Relaxed structures: PtS2 on BiI3

In the stack, the two sheets are strained by up to about 3% to share a cell.

The stack (Bi6I18Pt13S26), relaxed in r2SCAN+rVV10:
63
Lattice="12.9134 0 0 -6.4567 11.1834 0 0 0 23.6462" pbc="T T F"
I 0.002 2.501 6.975
I 4.291 2.474 6.974
I 8.624 2.479 6.973
I -2.168 6.205 6.976
I 2.167 6.203 6.976
I 6.454 6.23 6.974
I -4.291 9.931 6.975
I 4.29 9.935 6.974
I 0.001 9.958 6.975
Bi 4.302 0.005 8.809
Bi 8.61 -0.001 8.806
Bi 2.149 3.726 8.806
Bi 10.757 3.723 8.808
Bi -4.302 7.458 8.81
Bi 4.311 7.456 8.805
I 6.449 1.228 10.647
I 0.005 4.945 10.637
I 4.302 4.984 10.634
I 8.623 4.971 10.647
I -2.177 8.701 10.645
I 2.164 8.717 10.63
I 6.46 8.69 10.646
I 2.168 1.248 10.653
I 10.748 1.25 10.651
S 7.765 0.453 14.184
S 4.288 1.319 14.178
S 0.804 2.18 14.181
S 10.242 3.042 14.179
S 6.765 3.897 14.178
S 3.282 4.753 14.193
S -0.189 5.628 14.196
S -3.663 6.484 14.184
S 5.771 7.331 14.184
S 2.295 8.193 14.201
S -1.171 9.061 14.19
S -4.658 9.921 14.175
S 4.781 10.774 14.179
Pt 0.311 0.17 15.395
Pt 9.749 1.03 15.395
Pt 6.272 1.889 15.396
Pt 2.793 2.747 15.4
Pt -0.685 3.612 15.398
Pt 8.752 4.473 15.396
Pt 5.275 5.329 15.4
Pt 1.799 6.19 15.412
Pt -1.679 7.056 15.407
Pt 7.759 7.915 15.397
Pt 4.285 8.771 15.402
Pt 0.808 9.634 15.407
Pt -2.67 10.495 15.394
S 2.297 0.738 16.614
S 11.734 1.605 16.613
S 8.26 2.465 16.613
S 4.781 3.318 16.615
S 1.302 4.179 16.619
S -2.177 5.043 16.617
S 7.263 5.907 16.615
S 3.79 6.763 16.62
S 0.307 7.627 16.624
S -3.17 8.492 16.616
S 6.271 9.35 16.614
S 2.798 10.209 16.618
S -0.686 11.07 16.616
